Relaxed point defects in Nb2CoSi2 (Immm)

Each is one defect in a periodic cell, named by the atoms that it adds and removes. Nearby atoms may have rearranged, and its site needn't be the most stable one. Unless it was free, the lattice is the bulk crystal's, which may come from another functional.

One Nb vacancy (Co12Nb23Si24, net moment 4.9 μB), relaxed in r2SCAN:
59
Lattice="0 -5.0208 7.7767 0 5.0208 7.7767 -10.7861 0 0" pbc="T T T"
Co -1.739 -0.001 0.051
Nb -7.13 -0.001 2.334
Nb -3.62 -0.001 2.325
Co -0.034 -0.001 2.357
Si -8.998 -1.179 3.819
Si -8.998 1.178 3.819
Co -10.779 -2.485 3.875
Co -7.195 -2.511 3.904
Co -3.582 -2.509 3.897
Si -5.386 -1.194 3.908
Si -1.781 -1.186 3.868
Si -5.386 1.193 3.908
Si -1.781 1.185 3.868
Co -10.779 2.484 3.875
Co -7.195 2.51 3.904
Co -3.582 2.508 3.897
Nb -10.776 -0.001 5.459
Nb -7.213 -0.001 5.452
Nb -3.571 -0.001 5.456
Nb -8.99 -2.472 6.199
Nb -5.391 -2.524 6.221
Nb -1.781 -2.524 6.22
Nb -8.99 2.471 6.199
Nb -5.391 2.522 6.221
Nb -1.781 2.522 6.22
Si -10.661 -3.755 7.839
Si -7.31 -3.744 7.784
Si -3.594 -3.723 7.782
Si -7.172 -1.326 7.772
Si -3.586 -1.33 7.776
Si -0.005 -1.334 7.78
Co -8.992 -0.001 7.777
Co -5.381 -0.001 7.776
Co -1.784 -0.001 7.794
Si -7.172 1.324 7.772
Si -3.586 1.329 7.776
Si -0.005 1.332 7.78
Si -7.31 3.743 7.784
Si -3.594 3.722 7.782
Si -10.661 3.754 7.839
Co -5.44 5.02 7.776
Nb -5.39 -2.525 9.34
Nb -1.778 -2.515 9.338
Nb -5.39 2.523 9.34
Nb -1.778 2.513 9.338
Nb -8.971 -2.444 9.361
Nb -8.971 2.442 9.361
Nb -10.775 -0.001 10.098
Nb -7.205 -0.001 10.092
Nb -3.573 -0.001 10.095
Si -8.99 -1.188 11.714
Si -5.385 -1.194 11.658
Si -1.785 -1.192 11.677
Si -8.99 1.186 11.714
Si -5.385 1.192 11.658
Si -1.785 1.191 11.677
Nb -7.149 -0.001 13.223
Nb -3.595 -0.001 13.232
Nb -0.02 -0.001 13.261

One Co vacancy (Co11Nb24Si24, net moment 2.6 μB), relaxed in r2SCAN:
59
Lattice="0 -5.0208 7.7767 0 5.0208 7.7767 -10.7861 0 0" pbc="T T T"
Co -8.993 0 0
Co -5.393 0 0
Co -1.793 0 0
Nb -7.194 0.008 2.329
Nb -3.592 0.008 2.329
Nb 0 -0.043 2.309
Co -7.186 -2.51 3.888
Co -3.601 -2.51 3.888
Co 0 -2.51 3.888
Si -8.976 -1.186 3.888
Si -5.393 -1.179 3.888
Si -1.81 -1.186 3.888
Si -9.106 1.229 3.888
Si -5.393 1.214 3.888
Si -1.68 1.229 3.888
Co -7.24 2.51 3.888
Co -3.546 2.51 3.888
Nb -7.194 0.008 5.448
Nb -3.592 0.008 5.448
Nb 0 -0.043 5.468
Nb -8.992 -2.51 6.205
Nb -5.393 -2.51 6.206
Nb -1.794 -2.51 6.205
Nb -8.958 2.51 6.221
Nb -5.393 2.51 6.214
Nb -1.828 2.51 6.221
Si 0 1.324 7.745
Si 0 3.697 7.745
Si -7.19 -3.702 7.773
Si -3.596 -3.702 7.773
Si 0 -3.697 7.808
Si -7.19 -1.319 7.773
Si -3.596 -1.319 7.773
Si 0 -1.324 7.808
Co -8.993 0 7.777
Co -5.393 0 7.777
Co -1.793 0 7.777
Si -7.19 1.319 7.781
Si -3.596 1.319 7.781
Si -7.19 3.702 7.781
Si -3.596 3.702 7.781
Nb -8.958 -2.51 9.332
Nb -5.393 -2.51 9.34
Nb -1.828 -2.51 9.332
Nb -8.992 2.51 9.348
Nb -5.393 2.51 9.348
Nb -1.794 2.51 9.348
Nb -7.194 -0.008 10.106
Nb -3.592 -0.008 10.106
Nb 0 0.043 10.086
Si -9.106 -1.229 11.665
Si -5.393 -1.214 11.665
Si -1.68 -1.229 11.665
Si -8.976 1.186 11.665
Si -5.393 1.179 11.665
Si -1.81 1.186 11.665
Nb -7.194 -0.008 13.224
Nb -3.592 -0.008 13.224
Nb 0 0.043 13.244

One Si vacancy (Co12Nb24Si23, net moment 4.2 μB), relaxed in r2SCAN:
59
Lattice="0 -5.0208 7.7767 0 5.0208 7.7767 -10.7861 0 0" pbc="T T T"
Nb -7.188 0.005 2.328
Nb -3.598 0.005 2.328
Nb 0 0.021 2.272
Co -7.197 -2.511 3.894
Co -3.589 -2.511 3.894
Co 0 -2.509 3.903
Si -8.995 -1.186 3.875
Si -5.393 -1.192 3.891
Si -1.791 -1.186 3.875
Si -8.997 1.184 3.888
Si -5.393 1.192 3.9
Si -1.789 1.184 3.888
Nb -7.196 -0.002 5.456
Nb -3.59 -0.002 5.456
Nb 0 -0.023 5.477
Nb -8.967 -2.514 6.195
Nb -5.393 -2.524 6.213
Nb -1.819 -2.514 6.195
Nb -8.991 2.494 6.206
Nb -5.393 2.523 6.221
Nb -1.795 2.494 6.206
Co -9.135 -4.926 7.777
Co -1.652 -4.926 7.777
Si -7.22 -3.713 7.777
Si -3.566 -3.713 7.777
Si 0 -1.462 7.777
Si -7.189 -1.322 7.777
Si -3.597 -1.322 7.777
Co -9.004 -0.017 7.777
Co -5.393 0 7.777
Co -1.782 -0.017 7.777
Si -7.197 1.321 7.777
Si -3.589 1.321 7.777
Si 0 1.293 7.777
Si -7.253 3.741 7.777
Si -3.533 3.741 7.777
Si 0 3.661 7.777
Co -5.393 5.017 7.777
Nb -5.393 -2.524 9.34
Nb -8.991 2.494 9.347
Nb -5.393 2.523 9.332
Nb -1.795 2.494 9.347
Nb -8.967 -2.514 9.358
Nb -1.819 -2.514 9.358
Nb -7.196 -0.002 10.097
Nb -3.59 -0.002 10.097
Nb 0 -0.023 10.076
Co -7.197 -2.511 11.66
Co -3.589 -2.511 11.66
Co 0 -2.509 11.651
Si -8.995 -1.186 11.678
Si -5.393 -1.192 11.662
Si -1.791 -1.186 11.678
Si -8.997 1.184 11.665
Si -5.393 1.192 11.654
Si -1.789 1.184 11.665
Nb -7.188 0.005 13.226
Nb -3.598 0.005 13.226
Nb 0 0.021 13.282
